Relaxed structures: C2/c PrNbO4(22-1) on Pmn21 AgCd2GaS4(010)

1 cell of PrNbO4(22-1) on 1 of AgCd2GaS4(010), with [1-10] along [001]; the film is strained by +4.6% and −2.5% in the plane and −0.1% along its normal. The learned potential PET-MAD placed the film on the substrate, for up to three pairs of terminations. DFT then relaxed up to 6 Å on each side of the interface, with the rest of the substrate held and the rest of the film rigid, and the same atoms of each slab alone.

The interface (8 Ag, 16 Cd, 8 Ga, 12 Nb, 48 O, 12 Pr and 32 S atoms), relaxed in r2SCAN+rVV10:
136
Lattice="6.6091 0 0 0 8.1352 0 0 0 60.48" pbc="T T F"
S 6.037 2.192 7.682
S 6.035 5.959 7.693
Cd 3.757 2.042 8.458
Cd 3.752 6.091 8.466
S 2.34 4.066 8.736
Ga 0.026 4.073 8.762
Ag 6.53 0.011 8.887
S 2.523 0.002 9.197
S 5.902 4.068 10.984
Ag 3.346 4.065 11.096
Ga 3.315 0 11.335
S 5.591 0 11.317
S 2.567 1.896 12.314
Cd 0.03 2.056 12.322
Cd 0.03 6.079 12.322
S 2.567 6.239 12.314
Cd 3.335 2.011 14.737
S 5.872 2.171 14.745
S 5.872 5.964 14.745
Cd 3.335 6.124 14.737
Ga 0.011 4.068 15.767
S 2.287 4.068 15.754
Ag 0.008 0 15.868
S 2.542 0 16.052
S 5.847 4.068 17.909
Ag 3.312 4.068 18.093
Ga 3.316 0 18.195
S 5.591 0 18.207
S 2.567 1.896 19.217
Cd 0.03 2.056 19.224
Cd 0.03 6.079 19.224
S 2.567 6.239 19.217
Cd 3.335 2.011 21.639
S 5.872 2.171 21.647
S 5.872 5.964 21.647
Cd 3.335 6.124 21.639
Ga 0.011 4.068 22.669
S 2.287 4.068 22.657
Ag 0.008 0 22.771
S 2.542 0 22.955
S 5.847 4.068 24.811
Ag 3.312 4.068 24.995
Ga 3.316 0 25.097
S 5.591 0 25.109
S 2.567 1.896 26.119
Cd 0.03 2.056 26.127
Cd 0.03 6.079 26.127
S 2.567 6.239 26.119
S 5.872 2.134 28.535
Cd 3.326 6.112 28.547
S 5.88 6.099 28.536
Cd 3.321 1.996 28.557
Ga 6.557 4.123 29.418
S 2.229 4.06 29.548
Ag 0.052 0.06 29.947
S 2.629 8.113 29.931
S 5.588 4.094 31.465
Ag 3.039 3.964 32.013
Ga 3.412 8.036 32.088
S 5.719 0.041 32.354
Cd 0.344 2.302 32.498
Cd 0.017 5.793 32.998
S 2.586 6.2 33.137
S 2.671 1.724 33.171
O 0.603 3.86 34.188
O 5.563 6.266 34.967
O 3.182 4.164 35.42
Nb 3.884 5.965 35.681
O 3.195 7.748 35.756
Pr 0.859 7.903 35.765
Pr 4.048 1.956 35.872
Nb 1.042 3.897 35.954
O 1.689 2.08 36.317
O 5.89 3.46 36.5
O 1.415 5.758 36.489
O 5.565 0.363 37.062
O 4.196 5.706 37.49
O 1.396 0.228 38.18
O 3.71 2.357 38.151
O 1.282 3.797 38.373
Nb 1.962 2.019 38.696
Pr 5.472 4.101 38.779
Pr 2.244 6.145 38.84
Nb 5.724 0.057 38.898
O 6.438 6.449 39.225
O 6.303 1.821 39.497
O 3.991 7.878 39.469
O 3.538 4.539 40.141
O 2.241 1.826 40.523
O 6.139 4.574 41.131
O 1.84 6.617 41.173
O 5.928 7.988 41.465
Pr 3.549 0.199 41.842
Nb 0.113 6.282 41.758
Pr 0.306 2.249 41.885
Nb 3.739 4.302 41.972
O 4.537 2.601 42.258
O 2.012 3.969 42.554
O 4.333 6.012 42.59
O 1.615 0.623 43.206
O 0.318 6.046 43.588
O 4.217 0.658 44.196
O 6.527 2.702 44.238
O 4.005 4.072 44.529
Nb 4.799 2.366 44.823
Pr 1.626 4.418 44.906
Pr 4.992 6.469 44.95
Nb 1.817 0.387 45.037
O 2.615 6.82 45.323
O 0.089 0.054 45.618
O 2.41 2.096 45.655
O 6.302 4.843 46.27
O 5.005 2.13 46.652
O 2.237 4.885 47.317
O 4.572 6.893 47.329
O 2.108 0.191 47.564
Nb 2.851 6.604 47.931
Pr 6.309 0.556 47.959
Pr 3.044 2.557 48.056
Nb 6.549 4.663 48.108
O 0.646 2.932 48.36
O 4.823 4.288 48.741
O 0.525 6.424 48.714
O 4.339 0.878 49.308
O 3.047 6.309 49.765
O 0.472 0.925 50.349
O 2.633 3.181 50.345
O 0.142 4.557 50.692
Pr 4.444 4.614 50.995
Pr 1.098 6.964 51.043
Nb 4.569 0.668 51.14
Nb 0.888 2.762 51.063
O 5.42 7.13 51.527
O 5.245 2.404 51.611
O 2.928 0.297 51.811
O 1.269 2.817 52.749

The strained slab of C2/c PrNbO4(22-1) alone (12 Nb, 48 O and 12 Pr atoms), relaxed in r2SCAN+rVV10:
72
Lattice="6.6091 0 0 0 8.1352 0 0 0 32" pbc="T T F"
O 0.731 3.913 6.672
O 5.662 6.41 7.645
O 3.339 4.297 7.815
O 3.173 7.731 7.906
Nb 4.009 6.034 8.29
Nb 1.072 3.953 8.358
Pr 0.861 7.865 8.43
Pr 4.097 2.062 8.466
O 1.777 2.137 8.77
O 5.933 3.525 9.051
O 1.528 5.777 9.091
O 5.507 0.41 9.667
O 4.237 5.814 10.119
O 1.428 0.272 10.726
O 3.736 2.429 10.71
O 1.299 3.8 11.076
Nb 1.995 2.058 11.303
Pr 5.517 4.144 11.354
Pr 2.259 6.14 11.448
Nb 5.712 0.089 11.501
O 6.46 6.494 11.815
O 6.314 1.831 12.099
O 3.984 7.927 12.079
O 3.566 4.566 12.742
O 2.269 1.853 13.124
O 6.168 4.6 13.732
O 1.868 6.644 13.774
O 5.956 8.014 14.066
Pr 3.577 0.225 14.443
Nb 0.141 6.309 14.36
Pr 0.334 2.276 14.486
Nb 3.768 4.329 14.573
O 4.566 2.627 14.859
O 2.04 3.996 15.155
O 4.362 6.038 15.191
O 1.644 0.65 15.807
O 0.347 6.072 16.189
O 4.245 0.685 16.797
O 6.555 2.728 16.839
O 4.034 4.098 17.13
Nb 4.828 2.393 17.424
Pr 1.655 4.444 17.507
Nb 1.845 0.413 17.638
Pr 5.021 6.495 17.55
O 2.643 6.846 17.924
O 0.118 0.08 18.219
O 2.439 2.123 18.256
O 6.33 4.869 18.871
O 5.033 2.156 19.253
O 2.265 4.912 19.918
O 4.601 6.92 19.93
O 2.136 0.217 20.165
Nb 2.879 6.631 20.532
Pr 6.338 0.583 20.56
Pr 3.072 2.584 20.657
Nb 6.578 4.69 20.709
O 0.674 2.959 20.961
O 4.852 4.314 21.342
O 0.554 6.451 21.315
O 4.367 0.905 21.909
O 3.075 6.335 22.366
O 0.501 0.952 22.95
O 2.661 3.207 22.946
O 0.171 4.584 23.293
Pr 4.473 4.64 23.596
Pr 1.127 6.99 23.644
Nb 4.597 0.695 23.741
Nb 0.916 2.788 23.663
O 5.449 7.156 24.128
O 5.274 2.43 24.212
O 2.957 0.323 24.412
O 1.298 2.843 25.35
